Relaxed crystal structures

Pb7MoS24 (Pm), relaxed in r2SCAN+rVV10:
{"group": "Pm", "cell": {"a": 10.861, "b": 8.483, "c": 8.748, "beta": 98.43}, "sites": [["Mo", "1a", 0.1514, 0, 0.4158], ["Pb", "1a", 0.5961, 0, 0.3468], ["Pb", "1b", 0.1362, 0.5, 0.3485], ["Pb", "1b", 0.6244, 0.5, 0.3605], ["Pb", "2c", 0.422, 0.2568, 0.6741], ["Pb", "2c", 0.9139, 0.2439, 0.6319], ["S", "1a", 0.3815, 0, 0.4819], ["S", "1a", 0.9246, 0, 0.4167], ["S", "1b", 0.3925, 0.5, 0.4746], ["S", "1b", 0.8921, 0.5, 0.441], ["S", "2c", 0.1619, 0.2327, 0.5611], ["S", "2c", 0.6531, 0.2386, 0.5468], ["S", "1a", 0.1176, 0, 0.9032], ["S", "1a", 0.6501, 0, 0.8718], ["S", "1b", 0.1257, 0.5, 0.9372], ["S", "1b", 0.656, 0.5, 0.8602], ["S", "1a", 0.2932, 0, 0.9148], ["S", "1a", 0.8263, 0, 0.9129], ["S", "1b", 0.301, 0.5, 1.031], ["S", "1b", 0.8325, 0.5, 0.9041], ["S", "2c", 0.327, 0.217, 0.1374], ["S", "2c", 0.8245, 0.2544, 0.1154], ["S", "2c", 0.1561, 0.1869, 0.1802], ["S", "2c", 0.6484, 0.2578, 0.0714]]}

KPb6TcS24 (Pm), relaxed in r2SCAN+rVV10:
{"group": "Pm", "cell": {"a": 10.907, "b": 8.606, "c": 8.95, "beta": 105.18}, "sites": [["Tc", "1a", 0.1398, 0, 0.5608], ["Pb", "1a", 0.5523, 0, 0.3474], ["K", "1b", 0.079, 0.5, 0.2813], ["Pb", "1b", 0.5942, 0.5, 0.3422], ["Pb", "2c", 0.4074, 0.2683, 0.6492], ["Pb", "2c", 0.9007, 0.2651, 0.6458], ["S", "1a", 0.337, 0, 0.4754], ["S", "1a", 0.9167, 0, 0.4806], ["S", "1b", 0.3718, 0.5, 0.4428], ["S", "1b", 0.8594, 0.5, 0.4438], ["S", "2c", 0.1407, 0.2691, 0.5504], ["S", "2c", 0.6364, 0.2379, 0.534], ["S", "1a", 0.1686, 0, 0.8282], ["S", "1a", 0.6653, 0, 0.8544], ["S", "1b", 0.1793, 0.5, 0.8459], ["S", "1b", 0.665, 0.5, 0.8805], ["S", "1a", 0.349, 0, 0.9308], ["S", "1a", 0.8427, 0, 0.9445], ["S", "1b", 0.3562, 0.5, 0.9409], ["S", "1b", 0.8459, 0.5, 0.9388], ["S", "2c", 0.3185, 0.2522, 0.1329], ["S", "2c", 0.829, 0.2332, 0.1451], ["S", "2c", 0.1421, 0.2645, 0.031], ["S", "2c", 0.6508, 0.2511, 0.0645]]}

Pb7TcS24 (Cm), relaxed in r2SCAN+rVV10:
{"group": "Cm", "cell": {"a": 10.944, "b": 16.77, "c": 9.131, "beta": 104.92}, "sites": [["Tc", "2a", 0.1552, 0, 0.6113], ["Pb", "2a", 0.5242, 0, 0.3121], ["Pb", "4b", 0.0965, 0.2363, 0.3525], ["Pb", "4b", 0.4233, 0.1298, 0.6449], ["Pb", "4b", 0.8873, 0.1259, 0.6447], ["S", "2a", 0.3214, 0, 0.468], ["S", "2a", 0.9385, 0, 0.4748], ["S", "4b", 0.3636, 0.2515, 0.4469], ["S", "4b", 0.1551, 0.1425, 0.6091], ["S", "4b", 0.628, 0.1154, 0.5011], ["S", "2a", 0.1283, 0, 0.864], ["S", "2a", 0.7414, 0, 0.8558], ["S", "4b", 0.1789, 0.276, 0.8643], ["S", "2a", 0.3108, 0, 0.8722], ["S", "2a", 0.865, 0, 0.0468], ["S", "4b", 0.3554, 0.2543, 0.9529], ["S", "4b", 0.336, 0.1445, 0.1076], ["S", "4b", 0.7867, 0.1066, 0.178], ["S", "4b", 0.1556, 0.136, 0.078], ["S", "4b", 0.6312, 0.1281, 0.0273]]}

KPb6MoS24 (Pm), relaxed in r2SCAN+rVV10:
{"group": "Pm", "cell": {"a": 10.987, "b": 8.487, "c": 9.233, "beta": 107.19}, "sites": [["Mo", "1a", 0.1579, 0, 0.5896], ["Pb", "1a", 0.5553, 0, 0.3553], ["K", "1b", 0.0771, 0.5, 0.2608], ["Pb", "1b", 0.5912, 0.5, 0.3401], ["Pb", "2c", 0.431, 0.2765, 0.6457], ["Pb", "2c", 0.9087, 0.2718, 0.6475], ["S", "1a", 0.3522, 0, 0.4901], ["S", "1a", 0.9222, 0, 0.4955], ["S", "1b", 0.3707, 0.5, 0.4343], ["S", "1b", 0.869, 0.5, 0.4387], ["S", "2c", 0.1419, 0.251, 0.5165], ["S", "2c", 0.6448, 0.2448, 0.5411], ["S", "1a", 0.1291, 0, 0.8316], ["S", "1a", 0.66, 0, 0.8665], ["S", "1b", 0.1425, 0.5, 0.9122], ["S", "1b", 0.6558, 0.5, 0.912], ["S", "1a", 0.3128, 0, 0.8292], ["S", "1a", 0.84, 0, 0.9305], ["S", "1b", 0.3178, 0.5, 0.9218], ["S", "1b", 0.8341, 0.5, 0.9343], ["S", "2c", 0.376, 0.2571, 0.1058], ["S", "2c", 0.8519, 0.222, 0.1414], ["S", "2c", 0.2075, 0.2249, 0.1213], ["S", "2c", 0.6724, 0.2351, 0.0903]]}
